Relaxed crystal structures

ScAu2 (I4/mmm), relaxed in r2SCAN+rVV10:
{"group": "I4/mmm", "cell": {"a": 3.522, "c": 8.729}, "sites": [["Sc", "2a", 0, 0, 0], ["Au", "4e", 0, 0, 0.3366]]}

YAu2 (I4/mmm), relaxed in r2SCAN+rVV10:
{"group": "I4/mmm", "cell": {"a": 3.702, "c": 8.986}, "sites": [["Y", "2a", 0, 0, 0], ["Au", "4e", 0, 0, 0.3341]]}

YbAu2 (I4/mmm), relaxed in r2SCAN+rVV10:
{"group": "I4/mmm", "cell": {"a": 3.683, "c": 8.999}, "sites": [["Yb", "2a", 0, 0, 0], ["Au", "4e", 0, 0, 0.3337]]}

CaAu2 (I4/mmm), relaxed in r2SCAN+rVV10:
{"group": "I4/mmm", "cell": {"a": 3.716, "c": 9.079}, "sites": [["Ca", "2a", 0, 0, 0], ["Au", "4e", 0, 0, 0.3319]]}

Zr2Au (I4/mmm), relaxed in r2SCAN+rVV10:
{"group": "I4/mmm", "cell": {"a": 3.286, "c": 11.622}, "sites": [["Au", "2a", 0, 0, 0], ["Zr", "4e", 0, 0, 0.3403]]}

Ca2Y3Au4 (I4/mmm), relaxed in r2SCAN+rVV10:
{"group": "I4/mmm", "cell": {"a": 3.586, "c": 34.746}, "sites": [["Y", "2a", 0, 0, 0], ["Au", "4e", 0, 0, 0.4489], ["Y", "4e", 0, 0, 0.1023], ["Au", "4e", 0, 0, 0.3489], ["Ca", "4e", 0, 0, 0.2036]]}

Na2Y3Au4 (I4/mmm), relaxed in r2SCAN+rVV10:
{"group": "I4/mmm", "cell": {"a": 3.576, "c": 33.269}, "sites": [["Y", "2a", 0, 0, 0], ["Au", "4e", 0, 0, 0.4477], ["Y", "4e", 0, 0, 0.1078], ["Au", "4e", 0, 0, 0.345], ["Na", "4e", 0, 0, 0.2103]]}

Na2Zr4Au3 (I4/mmm), relaxed in r2SCAN+rVV10:
{"group": "I4/mmm", "cell": {"a": 3.33, "c": 36.626}, "sites": [["Au", "2a", 0, 0, 0], ["Zr", "4e", 0, 0, 0.4503], ["Zr", "4e", 0, 0, 0.1063], ["Au", "4e", 0, 0, 0.3496], ["Na", "4e", 0, 0, 0.2067]]}

Na2Sc3Au4 (I4/mmm), relaxed in r2SCAN+rVV10:
{"group": "I4/mmm", "cell": {"a": 3.38, "c": 33.494}, "sites": [["Sc", "2a", 0, 0, 0], ["Au", "4e", 0, 0, 0.4511], ["Sc", "4e", 0, 0, 0.1015], ["Au", "4e", 0, 0, 0.3546], ["Na", "4e", 0, 0, 0.2043]]}

Na2Lu8Au9 (I4/mmm), relaxed in r2SCAN+rVV10:
{"group": "I4/mmm", "cell": {"a": 3.48, "c": 68.651}, "sites": [["Au", "2a", 0, 0, 0], ["Lu", "4e", 0, 0, 0.4745], ["Au", "4e", 0, 0, 0.051], ["Lu", "4e", 0, 0, 0.4236], ["Au", "4e", 0, 0, 0.102], ["Lu", "4e", 0, 0, 0.3726], ["Au", "4e", 0, 0, 0.1524], ["Lu", "4e", 0, 0, 0.3214], ["Au", "4e", 0, 0, 0.2012], ["Na", "4e", 0, 0, 0.271]]}

KLu4Au5 (P4/mmm), relaxed in r2SCAN+rVV10:
{"group": "P4/mmm", "cell": {"a": 3.522, "c": 18.249}, "sites": [["K", "1a", 0, 0, 0], ["Lu", "2g", 0, 0, 0.2157], ["Lu", "2g", 0, 0, 0.4059], ["Au", "1d", 0.5, 0.5, 0.5], ["Au", "2h", 0.5, 0.5, 0.1359], ["Au", "2h", 0.5, 0.5, 0.314]]}

Na2Y8Au9 (I4/mmm), relaxed in r2SCAN+rVV10:
{"group": "I4/mmm", "cell": {"a": 3.565, "c": 69.348}, "sites": [["Au", "2a", 0, 0, 0], ["Y", "4e", 0, 0, 0.4742], ["Au", "4e", 0, 0, 0.0516], ["Y", "4e", 0, 0, 0.4226], ["Au", "4e", 0, 0, 0.1033], ["Y", "4e", 0, 0, 0.371], ["Au", "4e", 0, 0, 0.1543], ["Y", "4e", 0, 0, 0.319], ["Au", "4e", 0, 0, 0.2038], ["Na", "4e", 0, 0, 0.2695]]}
